Relaxed structures: amorphous Ta17Te83 oxide

A learned potential made each cell by melting and quenching, and DFT then relaxed it at 0 K.

A cell of the glass, with its volume free (O69Ta6Te27), relaxed in r2SCAN+rVV10:
102
Lattice="11.6627 0 0 0 11.6627 0 0 0 11.6627" pbc="T T T"
O 0.238 3.902 0.166
Ta 9.812 4.55 0.219
O 3.169 0.519 0.346
O 3.186 4.528 0.385
O 10.967 9.931 0.477
Te 1.974 8.517 0.776
Te 4.933 4.387 1.036
O 10.146 6.259 0.969
O 7.082 7.232 0.966
O 0.8 7.127 1.157
O 8.103 4.094 1.269
O 9.79 0.282 1.401
Te 7.846 0.667 1.512
O 5.611 1.089 1.488
Ta 5.258 7.8 1.645
Te 2.08 3.43 1.865
O 7.266 10.53 1.936
Te 4.371 11.46 2.032
O 4.962 5.968 2.078
O 3.301 8.146 2.07
O 10.396 4.205 2.223
O 0.944 9.563 2.354
Te 10.826 10.511 2.369
Ta 11.383 6.007 2.485
O 0.359 0.412 2.598
O 3.878 3.641 2.611
O 1.452 5.065 2.559
O 3.14 1.028 2.891
Ta 8.473 4.185 3.1
O 5.779 8.792 3.083
O 10.875 7.676 3.238
O 8.545 8.775 3.299
O 6.609 3.951 3.546
O 8.75 5.975 3.476
O 8.072 0.325 3.747
O 1.441 2.681 3.688
O 5.355 11.349 3.775
Te 7.072 10.142 3.852
Te 1.587 0.798 4.042
O 2.601 10.483 4.024
O 9.059 2.707 4.222
Te 1.57 8.911 4.272
Te 5.328 2.599 4.355
O 11.288 5.485 4.457
Te 9.276 7.585 4.595
O 0.131 9.923 4.939
O 7.309 7.422 5.169
O 4.338 3.911 5.378
O 10.398 0.46 5.543
Te 8.467 1.455 5.557
O 4.796 7.031 5.634
O 6.641 2.433 5.708
Te 0.696 4.532 5.717
O 9.204 9.509 5.701
O 3.968 1.297 5.752
O 1.879 6.038 5.951
O 2.397 8.714 6.094
Te 4.149 11.112 6.094
Te 6.498 6.09 6.243
O 8.546 5.347 6.376
Te 10.433 10.561 6.598
Ta 3.272 7.118 6.737
O 9.431 2.688 6.868
O 5.852 11.189 6.945
O 11.222 4.89 7.206
O 2.162 3.513 7.306
Te 4.002 3.573 7.301
Te 6.484 9.262 7.39
O 4.121 5.438 7.637
O 4.654 8.807 7.584
O 8.874 11.04 7.724
O 3.012 11.375 7.671
Te 9.273 4.328 7.758
O 6.733 7.094 7.839
O 7.114 3.82 8.379
O 2.636 7.486 8.529
Te 1.813 10.115 8.658
O 7.27 1.125 8.984
O 6.737 9.874 9.165
O 11.43 2.587 9.421
Ta 8.221 11.175 9.559
O 10.022 0.34 9.84
O 0.327 8.947 9.835
O 1.479 11.61 9.785
Te 6.853 2.749 9.903
Te 4.018 7.875 9.895
O 3.229 9.669 9.896
O 4.995 2.665 9.994
Te 0.749 4.166 9.986
O 9.157 9.411 10.037
O 10.708 5.098 10.114
Te 3.216 1.061 10.236
O 2.137 2.53 10.52
O 8.337 5.362 10.751
Te 7.072 6.738 10.808
Te 10.54 8.523 10.907
Te 11.017 1.421 10.96
O 5.526 5.664 10.992
O 2.792 7.185 11.154
O 9.586 2.583 11.386
O 7.704 11.628 11.351
O 4.987 8.656 11.658

A cell of the glass, with its volume free (O69Ta6Te27), relaxed in r2SCAN+rVV10:
102
Lattice="11.7331 0 0 0 11.7331 0 0 0 11.7331" pbc="T T T"
Te 7.894 1.185 0.027
O 1.43 6.25 0.085
O 10.691 9.061 0.187
Te 6.075 6.315 0.341
Te 0.651 10.406 0.431
O 2.319 0.011 0.591
O 3.522 9.164 0.635
Te 11.473 6.077 0.684
O 4.274 6.495 0.896
O 9.025 11.654 0.97
O 11.508 0.056 1.284
O 4.07 1.842 1.407
O 8.37 7.739 1.449
O 4.934 4.158 1.732
O 6.017 0.077 1.833
O 11.689 4.515 1.76
O 9.49 2.399 1.942
Te 3.451 0.17 2.097
Te 5.775 2.578 2.306
Te 2.994 4.898 2.304
Te 3.807 8.321 2.406
O 9.094 5.197 2.47
O 5.375 9.27 2.561
Te 9.988 0.457 2.651
Te 6.986 10.618 2.915
Ta 10.306 3.794 2.957
O 6.675 6.393 3.041
O 2.5 9.595 3.023
O 10.101 10.122 3.142
O 1.686 6.122 3.175
Te 8.491 6.915 3.34
O 2.032 0.766 3.354
O 0.02 2.529 3.424
O 8.158 0.44 3.455
O 2.641 3.464 3.609
O 4.124 5.702 3.653
O 4.905 1.705 3.819
O 6.504 3.751 3.863
O 11.412 7.934 3.885
O 11.073 5.132 4.415
Te 1.553 2.203 4.502
Te 5.774 5.322 4.609
O 7.56 8.5 4.558
O 9.368 3.18 4.691
O 6.243 10.798 4.689
Ta 0.644 6.474 4.751
Te 10.627 9.449 4.826
O 0.59 10.328 5.006
O 8.16 5.734 5.076
O 4.517 8.469 5.122
Te 2.472 9.73 5.187
O 2.01 7.922 5.289
Te 4.953 2.11 5.723
O 4.556 3.937 5.664
Ta 6.149 9.026 5.71
O 9.956 11.476 5.696
O 3.237 1.482 5.854
Te 9.222 4.505 6.05
O 1.774 5.378 6.034
Te 8.659 0.873 6.303
O 11.376 7.078 6.415
O 7.649 3.692 6.756
O 6.638 7.683 7.056
Te 2.948 6.291 7.196
O 2.376 9.687 7.187
O 5.774 10.183 7.242
O 9.799 1.757 7.625
O 9.314 7.604 7.726
O 8.012 11.532 7.772
O 0.278 0.002 7.932
O 5.577 4.142 8.34
O 10.941 4.636 8.334
O 1.663 7.126 8.253
Te 11.321 7.231 8.283
O 11.601 9.111 8.41
O 3.158 5.01 8.578
Te 7.715 7.297 8.648
Ta 1.452 10.287 8.678
O 5.421 0.685 8.762
Te 7.068 3.028 8.781
Ta 6.555 10.786 8.839
O 2.727 0.046 8.9
Te 10.656 0.553 9.095
O 3.528 2.515 9.226
O 7.438 9.114 9.193
O 8.396 4.278 9.347
O 11.474 2.172 9.617
Ta 10.264 3.728 9.707
Te 4.37 4.212 9.918
Te 3.968 0.853 9.986
O 2.33 9.358 10.101
O 4.971 10.167 10.061
O 5.604 5.867 10.271
O 0.372 11.103 10.409
O 6.099 2.998 10.509
O 8.962 7.384 10.527
O 7.444 11.589 10.51
O 9.097 2.014 10.563
Te 4.092 8.584 10.641
O 10.725 4.84 11.105
O 6.039 8.14 11.553
Te 8.818 8.85 11.694

A cell of the glass, with its volume free (O66Ta4Te28), relaxed in r2SCAN+rVV10:
98
Lattice="11.5193 0 0 0 11.5193 0 0 0 11.5193" pbc="T T T"
O 11.418 5.02 0.194
O 9.865 11.033 0.242
O 8.253 8.997 0.288
O 1.4 10.949 0.253
O 6.483 6.997 0.599
O 4.797 1.215 0.734
O 1.504 8.221 0.681
Te 6.444 8.903 0.909
Te 4.746 5.977 0.967
Te 10.016 9.271 0.957
O 2.7 5.543 1.182
Te 7.997 2.511 1.325
O 11.252 1.549 1.434
O 9.566 6.716 1.521
O 8.641 4.253 1.558
Te 1.37 4.215 1.722
O 4.273 7.627 1.788
O 6.679 11.263 2.159
Te 2.222 7.756 2.401
O 6.422 2.6 2.528
Te 5.376 0.961 2.556
O 2.906 9.62 2.663
O 9.519 9.936 2.653
O 7.031 8.465 2.759
Te 8.383 6.033 2.859
O 2.806 3.488 2.977
O 0.737 5.464 3.007
Te 1.498 10.885 3.032
O 0.49 8.669 3.168
O 2.759 0.702 3.336
O 8.827 2.124 3.316
O 0.093 3.218 3.274
Te 10.534 1.71 3.817
O 9.564 5.051 3.935
O 9.062 7.524 4.003
Te 8.279 9.264 4.099
Te 2.322 2.594 4.582
O 4.135 5.727 4.644
Ta 11.273 4.733 4.75
O 2.39 7.869 4.827
O 1.177 10.479 4.914
Te 5.587 4.258 4.986
Ta 0.321 8.495 5.098
O 4.095 2.767 5.199
O 0.013 6.669 5.17
O 6.996 5.809 5.261
O 10.582 2.816 5.379
O 1.583 4.243 5.379
O 5.976 11.395 5.364
O 10.14 9.3 5.452
O 6.636 2.635 5.698
Te 5.098 9.528 5.658
O 7.211 8.43 5.757
Te 3.069 6.525 5.994
O 3.489 10.396 6.193
O 10.603 4.973 6.635
O 4.422 7.766 6.56
Te 5.858 1.245 6.719
Te 7.878 6.721 6.671
O 5.066 4.625 6.799
O 1 8.842 6.943
Ta 1.812 10.698 7.083
O 2.179 1.127 7.161
Te 9.644 10.594 7.342
O 11.399 11.241 7.279
O 7.515 0.772 7.455
O 5.701 9.827 7.497
O 7.618 4.96 7.684
Te 11.149 3.979 8.128
O 6.591 7.214 8.146
O 1.221 4.959 8.293
O 9.807 8.993 8.329
O 3.739 5.732 8.434
Te 2.855 2.3 8.555
Te 5.913 4.798 8.553
O 6.042 2.896 8.708
Te 5.223 8.459 8.792
O 2.364 10.388 8.786
Te 11.369 7.796 8.928
O 9.462 0.131 9.014
Te 8.34 1.692 9.153
O 10.132 5.077 9.243
O 4.05 1.106 9.462
O 1.39 2.31 9.645
O 1.816 7.355 9.567
Te 2.571 5.596 9.868
O 0.332 9.347 9.965
O 6.955 0.949 10.176
O 6.199 9.182 10.167
O 4.201 3.622 10.511
Ta 5.319 2.15 10.644
O 10.358 7.362 10.566
O 9.568 2.075 10.772
O 4.19 6.569 10.785
Te 2.106 9.528 10.79
Te 11.128 0.895 11.232
Te 9.745 5.618 11.226
O 6.726 3.239 11.497

A cell of the glass, with its volume free (O67Ta6Te26), relaxed in r2SCAN+rVV10:
99
Lattice="11.5018 0 0 0 11.5018 0 0 0 11.5018" pbc="T T T"
O 2.998 5.7 0.411
O 3.975 1.844 0.73
Te 2.302 2.635 0.731
Te 3.22 10.521 0.666
O 9.509 5.02 1.017
O 0.9 9.943 0.952
O 5.189 10.768 0.976
O 6.337 5.722 1.125
O 8.267 2.558 1.204
O 11.211 2.633 1.338
Te 11.167 0.767 1.357
O 10.918 7.825 1.424
Te 2.541 6.939 1.765
Te 5.858 0.807 1.877
O 7.437 11.175 2.236
Te 9.24 3.71 2.399
O 3.099 9.794 2.442
O 4.241 6.972 2.558
O 1.133 0.544 2.664
Te 9.526 7.908 2.724
O 9.676 9.841 2.681
O 1.771 5.613 2.861
O 9.927 0.974 2.973
Te 6.046 5.701 3.014
O 7.629 4.528 3.138
O 4.91 4.262 3.373
O 10.162 5.715 3.405
O 4.88 0.286 3.464
Te 1.5 10.22 3.616
Te 8.679 11.22 3.705
Te 2.681 3.845 3.931
O 0.612 3.695 4.051
O 7.623 1.609 4.199
O 10.835 7.982 4.182
O 2.107 8.081 4.547
O 7.791 8.184 4.455
Te 0.045 6.199 4.557
O 2.721 10.992 4.83
O 11.384 10.776 5.069
Te 11.26 2.373 5.179
O 4.665 9.104 5.164
Ta 4.677 11.093 5.233
O 2.811 2.45 5.314
O 9.718 3.453 5.331
O 6.604 10.641 5.266
O 2.656 4.977 5.431
Te 3.675 7.504 5.355
Te 6.839 2.472 5.647
O 5.364 1.35 5.958
Te 7.348 9 6.056
O 10.567 5.994 6.281
O 9.047 9.774 6.27
O 0.599 3.104 6.677
Te 10.92 10.478 6.835
O 10.078 0.702 6.923
Te 9.177 4.883 6.907
Ta 2.506 3.336 7.052
O 7.795 1.96 7.198
O 4.397 3.789 7.249
O 3.104 7.769 7.152
O 4.32 10.892 7.211
O 1.065 11.48 7.465
O 7.516 6.971 7.57
O 9.968 3.513 7.933
O 1.959 4.802 8.241
O 2.555 1.952 8.283
Te 5.532 4.766 8.408
Ta 9.388 1.737 8.501
O 9.437 5.842 8.615
Te 4.891 0.44 8.695
Te 3.397 8.602 8.959
O 8.397 9.086 9.088
Ta 1.343 0.546 9.232
O 5.021 7.703 9.18
O 8.615 0.152 9.254
O 11.129 1.464 9.284
O 6.032 3.18 9.251
Ta 8.083 7.204 9.3
O 6.022 10.524 9.276
O 2.242 7.271 9.634
O 4.232 5.217 9.715
O 3.344 11.434 9.688
O 0.793 10.394 9.879
O 8.563 2.771 10.005
Ta 2.252 5.355 10.011
O 6.745 5.858 10.03
Te 7.81 10.381 10.39
O 2.28 3.465 10.552
Te 10.175 5.069 10.674
O 9.463 6.82 10.746
O 0.47 5.646 10.811
O 7.04 8.107 10.98
O 6.558 1.171 11.148
Te 7.052 2.971 11.114
Te 5.552 6.95 11.168
Te 11.343 8.966 11.249
O 3.574 8.896 11.291
O 9.76 9.989 11.272
O 1.376 1.159 11.4

A cell of the glass, with its volume free (O69Ta6Te27), relaxed in r2SCAN+rVV10:
102
Lattice="11.5134 0 0 0 11.5134 0 0 0 11.5134" pbc="T T T"
O 4.752 1.637 0.016
O 7.752 2.058 0.019
O 2.787 6.198 0.253
O 5.44 6.234 0.396
Te 4.349 10.525 0.462
Te 0.309 9.037 0.583
O 6.117 11.219 0.57
O 9.851 3.314 0.916
O 1.067 1.799 0.958
O 4.87 8.841 1.041
O 5.801 3.541 1.136
Ta 6.405 1.588 1.304
O 1.061 10.602 1.431
O 7.694 7.269 1.536
Te 11.413 4.043 1.614
Te 4.067 6.527 1.764
Te 7.282 4.552 2.009
O 7.818 0.442 2.208
O 3.314 4.87 2.303
O 10.477 5.53 2.328
O 1.038 7.706 2.341
O 10.427 0.2 2.535
Te 0.798 0.751 2.5
O 5.112 1.066 2.785
O 7.329 2.817 2.825
Te 8.103 8.66 2.751
O 5.89 5.574 2.9
O 9.88 8.127 2.972
O 11.329 2.905 3.16
O 2.215 2.73 3.511
Ta 11.383 6.895 3.496
Te 8.971 0.972 3.562
O 3.011 11.138 3.69
Te 3.946 3.538 3.831
O 8.052 5.16 4.033
O 0.894 5.324 4.037
O 7.205 7.818 4.17
Te 4.628 0.175 4.415
O 8.439 10.914 4.488
O 4.357 6.412 4.612
Ta 6.331 6.115 4.838
Ta 1.043 3.621 4.905
O 0.708 7.919 5.026
O 3.3 8.776 4.985
O 4.231 1.848 5.205
O 5.761 4.223 5.201
O 10.171 6.644 5.237
O 2.939 4.198 5.34
Te 1.835 9.98 5.291
O 10.651 3.955 5.414
O 0.595 1.74 5.562
Ta 9.161 5.073 5.705
O 10.261 9.411 5.696
Te 6.652 2.546 5.904
Te 3.626 7.221 6.186
O 10.001 0.481 6.283
O 8.287 3.344 6.323
O 7.446 5.91 6.32
O 5.549 7.589 6.31
O 3.016 11.079 6.338
Te 8.927 10.457 6.522
Te 11.242 7.94 6.711
O 1.257 9.214 7.041
O 7.2 0.835 7.051
Te 11.03 1.95 7.125
O 1.06 3.678 7.094
O 1.009 6.335 7.142
O 4.592 5.546 7.463
O 5.833 3.006 7.561
O 9.549 5.496 7.628
O 4.061 8.972 7.786
Te 3.986 3.878 7.934
O 4.897 0.179 7.957
Te 6.288 8.509 8
O 0.554 0.862 8.284
O 7.946 7.507 8.275
O 9.844 10.009 8.289
Te 3.393 10.665 8.348
Te 0.604 5.052 8.486
Te 7.928 5.499 8.769
Te 6.692 0.833 8.889
O 8.646 1.495 9.127
O 2.444 5.052 9.096
O 7.247 10.549 9.178
O 5.591 7.47 9.388
O 4.814 3.855 9.726
O 9.056 4.207 9.784
O 2.625 2.254 10.003
O 11.44 2.88 10.027
O 0.715 6.793 9.981
O 4.403 10.145 10.124
Te 9.301 10.32 10.124
Te 2.52 7.191 10.17
Te 0.776 1.177 10.333
O 11.291 9.936 10.483
Ta 9.38 2.512 10.579
O 7.792 6.143 10.648
O 8.849 8.665 10.846
O 10.457 0.911 11.032
Te 3.754 3.201 11.195
Te 6.767 7.64 11.253
O 2.031 8.776 11.295

A cell of the glass, with its volume free (O69Ta6Te27), relaxed in r2SCAN+rVV10:
102
Lattice="11.5352 0 0 0 11.5352 0 0 0 11.5352" pbc="T T T"
Te 4.18 6.276 0.111
O 2.396 1.792 0.173
O 5.762 2.05 0.161
O 5.445 7.689 0.177
O 8.226 2.102 0.32
O 5.672 4.87 0.401
O 11.345 2.136 0.906
O 9.385 4.3 1.333
O 5.539 11.38 1.283
O 10.368 10.501 1.423
O 9.635 6.954 1.473
O 1.065 6.741 1.609
O 1.574 11.381 1.709
Te 9.067 2.491 1.938
O 7.9 11.515 1.916
O 4.352 6.702 2.155
Te 5.363 8.404 2.315
O 7.055 7.681 2.468
O 1.781 2.639 2.56
Te 9.028 10.107 2.647
Te 0.59 1.132 2.697
Te 10.268 5.511 2.659
O 7.348 3.023 2.88
O 3.455 4.54 3.003
Te 1.674 8.322 3.001
Te 5.813 0.305 3.089
O 4.019 11.502 3.512
O 8.56 5.657 3.589
O 11.442 8.287 3.634
O 10.184 3.635 3.676
O 6.399 10.13 3.753
O 9.767 11.181 3.994
Ta 4.102 6.047 4.136
O 2.301 6.908 4.086
Te 2.754 3.247 4.218
O 4.895 7.88 4.206
O 1.623 0.746 4.33
O 6.04 5.486 4.365
O 2.258 9.498 4.519
Te 7.5 6.825 4.645
Te 7.466 3.385 4.776
O 1.032 3.812 4.781
O 8.235 1.685 5.005
O 10.988 5.919 4.984
O 9.263 8.074 5.201
Ta 2.896 11.144 5.163
O 5.699 2.732 5.297
O 3.515 4.919 5.527
Te 10.85 3.772 5.629
O 10.846 1.755 5.728
Te 11.029 7.673 5.662
Ta 9.463 0.379 5.847
O 7.73 10.893 5.928
O 3.648 1.335 6.037
Te 6.372 9.616 5.986
O 4.731 10.55 6.011
O 8.006 5.829 6.28
O 10.764 10.538 6.468
O 1.886 11 6.767
Te 5.283 1.624 6.89
O 4.505 7.305 7.169
O 0.469 4.287 7.262
O 7.592 3.057 7.563
O 10.65 6.899 7.575
O 9.117 0.836 7.694
O 5.801 5.03 7.683
Te 2.836 8.637 7.714
O 6.449 9.901 7.94
Te 3.996 5.665 7.992
Te 0.287 10.953 8.028
O 4.354 2.671 8.136
Ta 7.654 5.217 8.07
O 9.55 4.524 8.347
O 2.277 7.013 8.479
Te 2.215 2.436 8.586
Te 11.188 5.444 8.622
O 1.253 9.4 8.666
Te 8.56 2.174 8.961
O 7.797 6.697 9.112
O 3.985 9.351 9.133
O 10.381 10.018 9.053
O 2.586 0.738 9.376
Te 5.862 8.959 9.499
O 7.007 1.264 9.584
O 4.701 6.263 9.687
O 0.45 2.576 9.769
O 2.701 3.714 9.899
O 7.423 4.057 9.944
O 10.224 6.193 10.512
Te 5.67 3.56 10.559
O 6.097 10.471 10.579
O 0.304 11.384 10.767
Ta 10.212 10.073 10.919
O 8.73 11.266 10.923
O 8.892 8.623 11.085
Te 8.635 6.744 11.334
Te 1.098 7.22 11.315
Te 2.106 11.464 11.271
O 0.169 8.811 11.442
Ta 7.006 0.465 11.489
Te 1.107 3.184 11.456
O 2.821 7.99 11.468
